Relaxed crystal structures

CaSn(CO3)2 (R-3), relaxed in HSE06:
{"group": "R-3", "cell": {"a": 5.1, "c": 17.743}, "sites": [["Ca", "3a", 0, 0, 0], ["Sn", "3b", 0, 0, 0.5], ["C", "6c", 0, 0, 0.2533], ["O", "18f", 0.0222, 0.2616, 0.747]]}

CaSn(CO3)2 (P1), relaxed in HSE06:
{"group": "P1", "cell": {"a": 6.823, "b": 7.034, "c": 7.162, "alpha": 38.11, "beta": 40.69, "gamma": 42.65}, "sites": [["Ca", "1a", 0, 0, 0], ["Sn", "1a", 0.549, 0.495, 0.4551], ["C", "1a", 0.3056, 0.255, 0.1989], ["C", "1a", 0.755, 0.8183, 0.6496], ["O", "1a", 0.8355, 1.0808, 0.39], ["O", "1a", 0.9304, 0.5759, 0.6167], ["O", "1a", 0.5065, 0.8212, 0.9148], ["O", "1a", 0.3275, 0.0643, 0.4655], ["O", "1a", 0.0455, 0.5005, 0.1614], ["O", "1a", 0.5556, 0.207, -0.0483]]}

HfSn(BO3)2 (R-3), relaxed in HSE06:
{"group": "R-3", "cell": {"a": 5.018, "c": 16.7}, "sites": [["Hf", "3a", 0, 0, 0], ["Sn", "3b", 0, 0, 0.5], ["B", "6c", 0, 0, 0.2606], ["O", "18f", 0.0531, 0.2961, 0.7403]]}

Sn2B3N3F4 (P1), relaxed in HSE06:
{"group": "P1", "cell": {"a": 4.332, "b": 4.328, "c": 11.548, "alpha": 90.93, "beta": 89.45, "gamma": 119.9}, "sites": [["Sn", "1a", 0.101, 0.203, 0.657], ["Sn", "1a", 0.9277, 0.6996, 0.3865], ["F", "1a", 0.1255, 0.2443, 0.4714], ["F", "1a", 0.9032, 0.6581, 0.5721], ["F", "1a", 0.5515, -0.0294, 0.6703], ["F", "1a", 0.4772, 0.9318, 0.3732], ["B", "1a", -0.162, -0.0846, 0.0214], ["B", "1a", 0.1716, 0.5822, 0.0213], ["B", "1a", 0.5048, 0.2488, 0.0213], ["N", "1a", 0.1715, -0.0844, 0.0214], ["N", "1a", 0.5049, 0.5823, 0.0213], ["N", "1a", -0.1617, 0.249, 0.0213]]}

RbSn2B7N7(PF6)F4 (Pc), relaxed in HSE06:
{"group": "Pc", "cell": {"a": 8.999, "b": 13.227, "c": 8.632, "beta": 103.94}, "sites": [["Rb", "2a", 0, 0.1023, 0], ["Sn", "2a", 0.3752, 0.1355, 0.6995], ["Sn", "2a", 0.4883, 0.1144, 0.1274], ["B", "2a", 0.0286, 0.4991, 0.8472], ["B", "2a", 0.1714, 0.4996, 0.1328], ["B", "2a", 0.3143, 0.499, 0.9187], ["B", "2a", 0.4574, 0.4998, 0.7044], ["B", "2a", 0.6004, 0.4994, 0.9901], ["B", "2a", 0.7432, 0.4993, 0.7758], ["B", "2a", 0.8859, 0.4993, 0.0614], ["P", "2a", 0.9254, 0.1668, 0.4211], ["N", "2a", 0.0288, 0.4996, 0.1805], ["N", "2a", 0.1716, 0.498, 0.9662], ["N", "2a", 0.3145, 0.4996, 0.7519], ["N", "2a", 0.4574, 0.4993, 0.0377], ["N", "2a", 0.6002, 0.499, 0.8234], ["N", "2a", 0.7431, 0.4996, 0.1091], ["N", "2a", 0.8859, 0.4978, 0.8948], ["F", "2a", 0.0427, 0.2579, 0.4682], ["F", "2a", 0.0582, 0.1001, 0.3681], ["F", "2a", 0.2918, 0.1336, 0.9342], ["F", "2a", 0.3075, 0.0157, 0.2062], ["F", "2a", 0.5251, 0.0387, 0.5903], ["F", "2a", 0.564, 0.1215, 0.8995], ["F", "2a", 0.7939, 0.2285, 0.472], ["F", "2a", 0.8114, 0.0704, 0.3723], ["F", "2a", 0.8712, 0.2079, 0.2396], ["F", "2a", 0.9823, 0.1197, 0.6001]]}

CsSn3SiB7N7F11 (P1), relaxed in HSE06:
{"group": "P1", "cell": {"a": 5.004, "b": 15.232, "c": 13.305, "alpha": 101.32, "beta": 82.98, "gamma": 85.34}, "sites": [["Cs", "1a", 0.4564, 0.1479, 0.6988], ["Cs", "1a", 0.5434, 0.8528, 0.3016], ["Si", "1a", 0, 0.0002, 0.5003], ["Si", "1a", 0.5, 0.5, 0.4997], ["Sn", "1a", 0.5417, 0.143, 0.3678], ["Sn", "1a", 0.4586, 0.857, 0.6325], ["Sn", "1a", 0.0706, 0.3476, 0.5995], ["Sn", "1a", 0.9291, 0.6527, 0.4003], ["Sn", "1a", 0.0191, 0.3194, 0.3095], ["Sn", "1a", 0.9813, 0.6804, 0.6902], ["F", "1a", 0.3813, 0.2326, 0.5066], ["F", "1a", 0.6188, 0.7677, 0.4935], ["F", "1a", 0.9201, 0.2976, 0.46], ["F", "1a", 0.08, 0.7023, 0.5397], ["F", "1a", 0.9057, 0.2557, 0.676], ["F", "1a", 0.0944, 0.7448, 0.3241], ["F", "1a", 0.181, 0.1798, 0.3019], ["F", "1a", 0.8196, 0.82, 0.6981], ["F", "1a", 0.6543, 0.2629, 0.2956], ["F", "1a", 0.3461, 0.7367, 0.7042], ["F", "1a", 1.0392, 0.0359, 0.6252], ["F", "1a", -0.0392, 0.9644, 0.3755], ["F", "1a", 0.814, 0.0985, 0.5039], ["F", "1a", 0.186, 0.9019, 0.4967], ["F", "1a", 0.2854, 0.0451, 0.4606], ["F", "1a", 0.7146, 0.9552, 0.5401], ["F", "1a", 0.6228, 0.4412, 0.5826], ["F", "1a", 0.3771, 0.5587, 0.4168], ["F", "1a", 0.7662, 0.4559, 0.4064], ["F", "1a", 0.2338, 0.5441, 0.5929], ["F", "1a", 0.3247, 0.4139, 0.4543], ["F", "1a", 0.6753, 0.5861, 0.5451], ["B", "1a", 0.1287, 0.0204, 0.0001], ["B", "1a", 0.6289, 0.0205, 0.0002], ["B", "1a", 0.3434, 0.1632, -0.0004], ["B", "1a", 0.8433, 0.1631, -0.0006], ["B", "1a", 0.5579, 0.3062, -0.0009], ["B", "1a", 1.0576, 0.3062, -0.0008], ["B", "1a", 0.2719, 0.449, -0.0005], ["B", "1a", 0.7717, 0.4491, -0.0001], ["B", "1a", 0.4857, 0.5919, 0.0006], ["B", "1a", 0.9859, 0.5919, 0.0006], ["B", "1a", 0.1999, 0.7348, 0.0016], ["B", "1a", 0.6998, 0.7348, 0.0013], ["B", "1a", 0.414, 0.8778, 0.0011], ["B", "1a", 0.9143, 0.8778, 0.001], ["N", "1a", 0.8671, 0.068, -0.0003], ["N", "1a", 0.3674, 0.0679, -0.0009], ["N", "1a", 0.0818, 0.2107, -0.0012], ["N", "1a", 0.5819, 0.2106, -0.0019], ["N", "1a", 0.2961, 0.3535, -0.0014], ["N", "1a", 0.7957, 0.3538, -0.0003], ["N", "1a", 0.0099, 0.4967, 0], ["N", "1a", 0.5098, 0.4967, -0.0001], ["N", "1a", 0.2239, 0.6396, 0.0006], ["N", "1a", 0.7236, 0.6398, 0.0013], ["N", "1a", -0.0623, 0.7827, 0.0019], ["N", "1a", 0.4375, 0.7829, 0.0028], ["N", "1a", 0.1524, 0.9254, 0.0009], ["N", "1a", 0.652, 0.9255, 0.0018]]}

CsSn3SiB7N7F11 (P1), relaxed in HSEsol:
{"group": "P1", "cell": {"a": 4.985, "b": 15.175, "c": 12.458, "alpha": 101.61, "beta": 82.01, "gamma": 85.37}, "sites": [["Cs", "1a", 0.4085, 0.1543, 0.7029], ["Cs", "1a", 0.5344, 0.861, 0.2963], ["Si", "1a", -0.0287, 0.0073, 0.4999], ["Si", "1a", 0.4723, 0.5073, 0.4998], ["Sn", "1a", 0.5132, 0.1485, 0.3588], ["Sn", "1a", 0.4285, 0.8657, 0.6406], ["Sn", "1a", 0.0383, 0.3553, 0.6063], ["Sn", "1a", 0.9049, 0.6596, 0.393], ["Sn", "1a", -0.0054, 0.3252, 0.2995], ["Sn", "1a", 0.9469, 0.6889, 0.6997], ["F", "1a", 0.3516, 0.2408, 0.5052], ["F", "1a", 0.5913, 0.7736, 0.494], ["F", "1a", 0.8906, 0.3056, 0.4597], ["F", "1a", 0.0526, 0.7089, 0.5397], ["F", "1a", 0.8648, 0.2614, 0.6805], ["F", "1a", 0.0768, 0.7538, 0.3187], ["F", "1a", 0.1532, 0.1861, 0.2927], ["F", "1a", 0.7884, 0.8281, 0.7067], ["F", "1a", 0.6297, 0.2684, 0.2873], ["F", "1a", 0.3115, 0.746, 0.7125], ["F", "1a", -0.0205, 0.043, 0.6355], ["F", "1a", 0.9633, 0.9717, 0.3642], ["F", "1a", 0.7806, 0.1041, 0.5005], ["F", "1a", 0.1622, 0.9105, 0.499], ["F", "1a", 0.2569, 0.0565, 0.4678], ["F", "1a", 0.6858, 0.9582, 0.532], ["F", "1a", 0.5933, 0.449, 0.5876], ["F", "1a", 0.3514, 0.5655, 0.4121], ["F", "1a", 0.7376, 0.4608, 0.3986], ["F", "1a", 0.207, 0.5538, 0.601], ["F", "1a", 0.292, 0.4218, 0.4539], ["F", "1a", 0.6527, 0.5927, 0.5457], ["B", "1a", 0.1292, 0.0172, 0.0008], ["B", "1a", 0.6294, 0.0172, 0.001], ["B", "1a", 0.3435, 0.1601, 0.0015], ["B", "1a", 0.8432, 0.16, 0.001], ["B", "1a", 0.5584, 0.3029, -0.0001], ["B", "1a", 0.0579, 0.3031, 0.0001], ["B", "1a", 0.273, 0.4456, -0.0011], ["B", "1a", 0.7725, 0.4457, -0.0003], ["B", "1a", 0.487, 0.5883, -0.0008], ["B", "1a", 0.9872, 0.5883, -0.0007], ["B", "1a", 0.2014, 0.7311, -0.0001], ["B", "1a", 0.7012, 0.7311, -0.0004], ["B", "1a", 0.4152, 0.8742, 0], ["B", "1a", 0.9155, 0.8743, 0], ["N", "1a", 0.8673, 0.0649, 0.0011], ["N", "1a", 0.3678, 0.0647, 0.0002], ["N", "1a", 0.0819, 0.2077, 0.0003], ["N", "1a", 0.582, 0.2075, -0.0004], ["N", "1a", 0.2971, 0.3501, -0.0017], ["N", "1a", 0.7962, 0.3506, 0.0006], ["N", "1a", 0.011, 0.4932, -0.0008], ["N", "1a", 0.511, 0.4932, -0.0009], ["N", "1a", 0.2254, 0.636, -0.0012], ["N", "1a", 0.7249, 0.6362, 0.0001], ["N", "1a", 0.9391, 0.7791, 0.0002], ["N", "1a", 0.439, 0.7792, 0.0012], ["N", "1a", 0.1535, 0.9219, 0.0001], ["N", "1a", 0.6528, 0.9222, 0.0019]]}

K2Sn6Si2B19N19(PF6)F21 (P3), relaxed in HSE06:
{"group": "P3", "cell": {"a": 10.882, "c": 13.513}, "sites": [["K", "1a", 0, 0, 0.7559], ["K", "1a", 0, 0, 0.2552], ["Si", "1a", 0, 0, 0.4919], ["Si", "1c", "2/3", "1/3", 0.3995], ["P", "1b", "1/3", "2/3", 0.5295], ["Sn", "3d", 0.3605, 0.1402, 0.616], ["Sn", "3d", 0.3941, -0.0189, 0.344], ["F", "3d", 0.1443, 0.0852, 0.5749], ["F", "3d", 0.075, 0.9282, 0.4283], ["F", "3d", 0.3442, 0.0275, 0.4869], ["F", "3d", 0.2422, 0.9943, 0.7174], ["F", "3d", 0.2532, 0.0052, 0.2647], ["F", "3d", 0.6438, 0.1953, 0.4664], ["F", "3d", 0.5306, 0.2178, 0.3224], ["F", "3d", 0.3885, 0.8058, 0.5956], ["F", "3d", 0.2487, 0.7205, 0.4576], ["N", "1a", 0, 0, -0.0008], ["N", "3d", 0.0526, 0.6315, 0.0004], ["N", "3d", 0.1053, 0.2632, -0.0002], ["N", "3d", 0.2105, 0.5263, 0.0011], ["N", "3d", 0.2632, 0.1579, -0.0006], ["N", "3d", 0.4211, 0.0526, 0.0002], ["N", "3d", 0.5263, 0.3159, -0.0005], ["B", "1b", "1/3", "2/3", 0.0007], ["B", "3d", 0.3863, 0.2986, -0.0001], ["B", "3d", 0.4384, 0.9298, 0.0003], ["B", "3d", 0.5438, 0.193, 0], ["B", "3d", 0.5962, 0.8244, 0.0003], ["B", "3d", 0.7541, 0.719, 0.0001], ["B", "3d", 0.8587, 0.9823, -0.0002]]}

Cs2Sn5Si3B16N16F24 (P1), relaxed in HSE06:
{"group": "P1", "cell": {"a": 5.018, "b": 17.512, "c": 12.312, "alpha": 79.64, "beta": 89.38, "gamma": 81.68}, "sites": [["Cs", "1a", 0.8452, -0.0453, 0.6637], ["Cs", "1a", 0.2843, 1.0341, 0.3083], ["Si", "1a", -0.1289, 0.8626, 0.3948], ["Si", "1a", 0.2654, 0.1181, 0.5784], ["Si", "1a", 0.5798, 0.4844, 0.5044], ["Sn", "1a", 0.6518, 0.2596, 0.6719], ["Sn", "1a", 0.0727, 0.3404, 0.4476], ["Sn", "1a", 0.0311, 0.6116, 0.6081], ["Sn", "1a", 0.4535, 0.7762, 0.6432], ["Sn", "1a", 0.5054, 0.7052, 0.349], ["F", "1a", 0.124, 0.8929, 0.4543], ["F", "1a", 0.6449, 0.9219, 0.4534], ["F", "1a", -0.1456, 0.7921, 0.5082], ["F", "1a", 1.0837, 0.8003, 0.3324], ["F", "1a", 0.6103, 0.8266, 0.3363], ["F", "1a", 0.8674, 0.9331, 0.2823], ["F", "1a", 0.5133, 0.1521, 0.6497], ["F", "1a", 0.0389, 0.164, 0.6581], ["F", "1a", 0.2985, 0.0379, 0.6797], ["F", "1a", 0.0289, 0.0864, 0.5138], ["F", "1a", 0.5053, 0.0754, 0.507], ["F", "1a", 0.247, 0.2015, 0.4813], ["F", "1a", 0.7265, 0.5326, 0.594], ["F", "1a", 0.343, 0.4694, 0.5975], ["F", "1a", 0.7801, 0.3991, 0.5702], ["F", "1a", 0.4428, 0.4324, 0.4235], ["F", "1a", -0.1704, 0.4963, 0.4165], ["F", "1a", 0.4004, 0.5707, 0.444], ["F", "1a", 0.7401, 0.2726, 0.5065], ["F", "1a", 0.2515, 0.3101, 0.6057], ["F", "1a", -0.1348, 0.6571, 0.4452], ["F", "1a", 0.3793, 0.7213, 0.5078], ["F", "1a", 0.6737, 0.6653, 0.687], ["F", "1a", 0.1347, 0.7279, 0.711], ["N", "1a", 0.481, 0.0377, -0.0023], ["N", "1a", 0.9811, 0.0378, -0.0031], ["N", "1a", 0.1687, 0.1624, 0.0001], ["N", "1a", 0.6686, 0.1624, -0.0001], ["N", "1a", 0.3562, 0.2873, 0.0003], ["N", "1a", 0.8562, 0.2873, 0.0005], ["N", "1a", 0.0437, 0.4124, -0.0001], ["N", "1a", 0.5437, 0.4123, 0], ["N", "1a", 0.2311, 0.5375, -0.0015], ["N", "1a", 0.7312, 0.5375, -0.0012], ["N", "1a", 0.4187, 0.6626, -0.002], ["N", "1a", 0.9186, 0.6625, -0.0015], ["N", "1a", 0.106, 0.7879, -0.0044], ["N", "1a", 0.606, 0.7879, -0.0042], ["N", "1a", 0.2934, 0.913, -0.0051], ["N", "1a", 0.7934, 0.9133, -0.0071], ["B", "1a", 0.0227, 0.9544, -0.0043], ["B", "1a", 0.5226, 0.9544, -0.0046], ["B", "1a", 0.2101, 0.0794, -0.0032], ["B", "1a", 0.7103, 0.0792, -0.0022], ["B", "1a", 0.3977, 0.2042, -0.0001], ["B", "1a", 0.8976, 0.2042, -0.0001], ["B", "1a", 0.0851, 0.3292, 0.0001], ["B", "1a", 0.5852, 0.3292, 0.0002], ["B", "1a", 0.2728, 0.4542, -0.0006], ["B", "1a", 0.7727, 0.4542, -0.0005], ["B", "1a", 0.4603, 0.5791, -0.0017], ["B", "1a", 0.9602, 0.5791, -0.0014], ["B", "1a", 0.1477, 0.7041, -0.0032], ["B", "1a", 0.648, 0.704, -0.0026], ["B", "1a", 0.335, 0.8293, -0.0042], ["B", "1a", 0.8354, 0.8294, -0.0046]]}

Cs2Sn5Si3B16N16F24 (P1), relaxed in HSE06:
{"group": "P1", "cell": {"a": 5.004, "b": 17.478, "c": 13.588, "alpha": 114.89, "beta": 90.08, "gamma": 81.72}, "sites": [["Cs", "1a", 0.432, 0.168, 0.7318], ["Cs", "1a", 0.5736, 0.8427, 0.2755], ["Si", "1a", 0.0073, 0.0075, 0.5032], ["Si", "1a", 0.3953, 0.3571, 0.3873], ["Si", "1a", 0.6572, 0.6643, 0.633], ["Sn", "1a", 0.5295, 0.1421, 0.4108], ["Sn", "1a", 0.4759, 0.8672, 0.6019], ["Sn", "1a", 0.9379, 0.322, 0.603], ["Sn", "1a", 0.0634, 0.6939, 0.4101], ["Sn", "1a", -0.1696, 0.4915, 0.4058], ["F", "1a", 0.0277, 0.0483, 0.6391], ["F", "1a", 0.9819, 0.9698, 0.3679], ["F", "1a", 0.2333, 0.0676, 0.4948], ["F", "1a", 0.7779, 0.9501, 0.5119], ["F", "1a", 0.7502, 0.0919, 0.5218], ["F", "1a", 0.2629, 0.9264, 0.4859], ["F", "1a", 0.341, 0.2362, 0.5577], ["F", "1a", 0.6579, 0.7722, 0.4524], ["F", "1a", 0.8541, 0.2139, 0.4631], ["F", "1a", 0.1395, 0.8066, 0.5395], ["F", "1a", 0.8712, 0.2637, 0.7004], ["F", "1a", 0.1049, 0.7532, 0.3102], ["F", "1a", 0.3553, 0.2559, 0.3543], ["F", "1a", 0.4879, 0.7663, 0.6659], ["F", "1a", 0.4265, 0.467, 0.4303], ["F", "1a", 0.8358, 0.5572, 0.5778], ["F", "1a", 0.5197, 0.3654, 0.505], ["F", "1a", 0.5424, 0.6318, 0.4994], ["F", "1a", 0.2476, 0.3596, 0.2794], ["F", "1a", 0.7931, 0.6902, 0.7486], ["F", "1a", 0.0791, 0.3968, 0.4575], ["F", "1a", 0.9182, 0.6912, 0.5808], ["F", "1a", 0.699, 0.3331, 0.3251], ["F", "1a", 0.3997, 0.6339, 0.6687], ["N", "1a", 0.44, 0.0844, 0.0066], ["N", "1a", 0.94, 0.0844, 0.0065], ["N", "1a", 0.1267, 0.2112, 0.0118], ["N", "1a", 0.6265, 0.2112, 0.012], ["N", "1a", 0.3141, 0.3364, 0.0123], ["N", "1a", 0.8136, 0.3373, 0.0149], ["N", "1a", 0.0025, 0.4595, 0.0065], ["N", "1a", 0.5025, 0.4595, 0.0066], ["N", "1a", 0.1916, 0.5812, -0.0031], ["N", "1a", 0.6916, 0.5813, -0.0028], ["N", "1a", 0.3799, 0.7048, -0.0073], ["N", "1a", 0.8796, 0.705, -0.0066], ["N", "1a", 0.0673, 0.8295, -0.0083], ["N", "1a", 0.5669, 0.8302, -0.0062], ["N", "1a", 0.2538, 0.9566, -0.002], ["N", "1a", 0.7538, 0.9566, -0.0019], ["B", "1a", 0.0252, 0.9139, -0.0049], ["B", "1a", 0.5251, 0.9141, -0.0044], ["B", "1a", 0.2112, 0.0418, 0.0039], ["B", "1a", 0.7114, 0.0418, 0.0039], ["B", "1a", 0.3974, 0.1695, 0.0121], ["B", "1a", 0.8977, 0.1693, 0.0114], ["B", "1a", 0.0843, 0.2957, 0.0151], ["B", "1a", 0.5846, 0.2958, 0.0154], ["B", "1a", 0.2729, 0.4188, 0.0091], ["B", "1a", 0.7729, 0.4189, 0.0095], ["B", "1a", 0.4618, 0.5407, 0], ["B", "1a", 0.962, 0.5407, 0], ["B", "1a", 0.1505, 0.6633, -0.0069], ["B", "1a", 0.6508, 0.6631, -0.0078], ["B", "1a", 0.3383, 0.7874, -0.0098], ["B", "1a", 0.8387, 0.7871, -0.0103]]}

Cs2Sn5Si3B16N16F24 (P1), relaxed in HSE06:
{"group": "P1", "cell": {"a": 5.008, "b": 17.514, "c": 13.246, "alpha": 115.55, "beta": 89.77, "gamma": 81.58}, "sites": [["Cs", "1a", 0.4524, 0.1706, 0.7229], ["Cs", "1a", 0.5867, 0.8517, 0.284], ["Si", "1a", 0.0188, 0.0099, 0.4948], ["Si", "1a", 0.3927, 0.3659, 0.3964], ["Si", "1a", 0.6847, 0.6759, 0.6351], ["Sn", "1a", 0.5226, 0.1491, 0.3937], ["Sn", "1a", 0.5044, 0.8905, 0.629], ["Sn", "1a", 0.9337, 0.3279, 0.5972], ["Sn", "1a", 0.1557, 0.7118, 0.4421], ["Sn", "1a", 0.8587, 0.4856, 0.3705], ["F", "1a", 0.026, 0.0633, 0.6346], ["F", "1a", 1.0124, 0.9556, 0.353], ["F", "1a", 0.2592, 0.0598, 0.4739], ["F", "1a", 0.7752, 0.96, 0.5117], ["F", "1a", 0.7745, 0.0906, 0.4964], ["F", "1a", 0.2592, 0.9296, 0.4929], ["F", "1a", 0.3278, 0.2321, 0.5487], ["F", "1a", 0.6602, 0.7968, 0.4751], ["F", "1a", 0.8425, 0.2196, 0.4525], ["F", "1a", 0.1528, 0.8369, 0.598], ["F", "1a", 0.8483, 0.2727, 0.698], ["F", "1a", 1.1115, 0.5783, 0.3643], ["F", "1a", 0.3157, 0.2659, 0.3578], ["F", "1a", 0.5647, 0.7839, 0.6896], ["F", "1a", 0.4504, 0.468, 0.4426], ["F", "1a", 0.8259, 0.5706, 0.5548], ["F", "1a", 0.4873, 0.3672, 0.5189], ["F", "1a", 0.5174, 0.6655, 0.51], ["F", "1a", 0.2636, 0.3703, 0.2807], ["F", "1a", 0.8601, 0.6858, 0.7406], ["F", "1a", 0.0671, 0.4106, 0.4593], ["F", "1a", 0.9531, 0.7, 0.5726], ["F", "1a", 0.6957, 0.3266, 0.3313], ["F", "1a", 0.4239, 0.6533, 0.68], ["N", "1a", 0.44, 0.0838, 0.0059], ["N", "1a", 0.94, 0.0837, 0.0057], ["N", "1a", 0.1267, 0.2104, 0.0108], ["N", "1a", 0.6265, 0.2104, 0.0109], ["N", "1a", 0.3141, 0.3356, 0.0112], ["N", "1a", 0.8135, 0.3366, 0.0142], ["N", "1a", 0.0023, 0.4591, 0.0069], ["N", "1a", 0.5023, 0.4591, 0.007], ["N", "1a", 0.1911, 0.5817, -0.0002], ["N", "1a", 0.6912, 0.5817, -0.0002], ["N", "1a", 0.3795, 0.7053, -0.0044], ["N", "1a", 0.8792, 0.7055, -0.0038], ["N", "1a", 0.0673, 0.8295, -0.0071], ["N", "1a", 0.567, 0.83, -0.0055], ["N", "1a", 0.254, 0.9561, -0.0023], ["N", "1a", 0.7539, 0.9561, -0.0022], ["B", "1a", 0.0255, 0.9135, -0.0049], ["B", "1a", 0.5254, 0.9136, -0.0046], ["B", "1a", 0.2115, 0.0411, 0.0032], ["B", "1a", 0.7116, 0.0411, 0.0031], ["B", "1a", 0.3976, 0.1687, 0.011], ["B", "1a", 0.8979, 0.1685, 0.0103], ["B", "1a", 0.0845, 0.2948, 0.014], ["B", "1a", 0.5846, 0.295, 0.0145], ["B", "1a", 0.273, 0.4183, 0.0091], ["B", "1a", 0.7729, 0.4183, 0.0094], ["B", "1a", 0.4617, 0.5407, 0.0019], ["B", "1a", 0.9619, 0.5408, 0.0019], ["B", "1a", 0.1504, 0.6636, -0.0045], ["B", "1a", 0.6506, 0.6634, -0.0051], ["B", "1a", 0.3383, 0.7874, -0.0085], ["B", "1a", 0.839, 0.7871, -0.0092]]}

Cs2Sn5Si3B16N16F24 (P1), relaxed in HSE06:
{"group": "P1", "cell": {"a": 5.016, "b": 12.632, "c": 17.488, "alpha": 78.89, "beta": 81.79, "gamma": 85.38}, "sites": [["Cs", "1a", 0.0001, -0.0012, 0.0031], ["Cs", "1a", 0.4691, 0.3389, 0.9086], ["Sn", "1a", 0.0662, 0.3353, 0.7335], ["Sn", "1a", 0.3474, 0.3771, 0.2139], ["Sn", "1a", 0.6453, 0.394, 0.5601], ["Sn", "1a", 0.8542, 0.1484, 0.2963], ["Sn", "1a", 0.9482, 0.0916, 0.6514], ["Si", "1a", 0.2244, 0.2518, 0.4359], ["Si", "1a", 0.5074, 0.056, 0.814], ["Si", "1a", 0.8959, 0.2698, 0.0731], ["B", "1a", 0.0074, 0.703, 0.7524], ["B", "1a", 0.0694, 0.7056, 0.1272], ["B", "1a", 0.1311, 0.7118, 0.5015], ["B", "1a", 0.1954, 0.6998, 0.8775], ["B", "1a", 0.2563, 0.7096, 0.2518], ["B", "1a", 0.319, 0.7084, 0.6268], ["B", "1a", 0.3829, 0.7015, 0.0023], ["B", "1a", 0.4435, 0.712, 0.3764], ["B", "1a", 0.5075, 0.7028, 0.7524], ["B", "1a", 0.5693, 0.7061, 0.1271], ["B", "1a", 0.631, 0.7119, 0.5014], ["B", "1a", 0.6956, 0.7001, 0.8775], ["B", "1a", 0.7563, 0.7095, 0.2518], ["B", "1a", 0.8193, 0.7081, 0.6268], ["B", "1a", 0.8826, 0.7009, 0.0024], ["B", "1a", 0.9436, 0.7118, 0.3765], ["N", "1a", 0.0273, 0.7087, 0.2101], ["N", "1a", 0.0897, 0.7105, 0.5849], ["N", "1a", 0.1534, 0.7005, 0.9612], ["N", "1a", 0.2144, 0.7118, 0.3347], ["N", "1a", 0.2779, 0.7046, 0.7106], ["N", "1a", 0.3402, 0.7054, 0.0855], ["N", "1a", 0.4018, 0.7124, 0.4596], ["N", "1a", 0.4663, 0.6979, 0.8365], ["N", "1a", 0.5273, 0.7087, 0.2101], ["N", "1a", 0.5897, 0.7098, 0.585], ["N", "1a", 0.6535, 0.7001, 0.9612], ["N", "1a", 0.7144, 0.7116, 0.3347], ["N", "1a", 0.7781, 0.7041, 0.7107], ["N", "1a", 0.8402, 0.7055, 0.0855], ["N", "1a", 0.9018, 0.7121, 0.4597], ["N", "1a", 0.9664, 0.6983, 0.8364], ["F", "1a", 0.0069, 0.3407, 0.4806], ["F", "1a", 0.0576, 0.3475, 0.118], ["F", "1a", 0.1632, 0.1542, 0.5151], ["F", "1a", 0.1649, 0.2265, 0.6597], ["F", "1a", 0.1793, 0.2046, 0.0429], ["F", "1a", 0.2404, 0.9869, 0.8515], ["F", "1a", 0.245, 0.2169, 0.246], ["F", "1a", 0.2624, 0.3515, 0.3558], ["F", "1a", 0.3179, 0.1772, 0.8083], ["F", "1a", 0.4328, 0.1656, 0.3902], ["F", "1a", 0.4469, 0.3882, 0.6962], ["F", "1a", 0.4583, 0.0501, 0.7204], ["F", "1a", 0.4772, 0.2942, 0.4717], ["F", "1a", 0.5696, 0.0739, 0.9028], ["F", "1a", 0.5969, 0.3357, 0.106], ["F", "1a", 0.7022, 0.2316, 0.6112], ["F", "1a", 0.7152, 0.9481, 0.8164], ["F", "1a", 0.7183, 0.308, 0.262], ["F", "1a", 0.72, 0.1973, 0.0296], ["F", "1a", 0.7844, 0.136, 0.7687], ["F", "1a", 0.8518, 0.174, 0.1571], ["F", "1a", 0.9238, 0.3663, 0.9909], ["F", "1a", 0.9593, 0.2109, 0.3986], ["F", "1a", 0.9701, 0.4257, 0.6238]]}
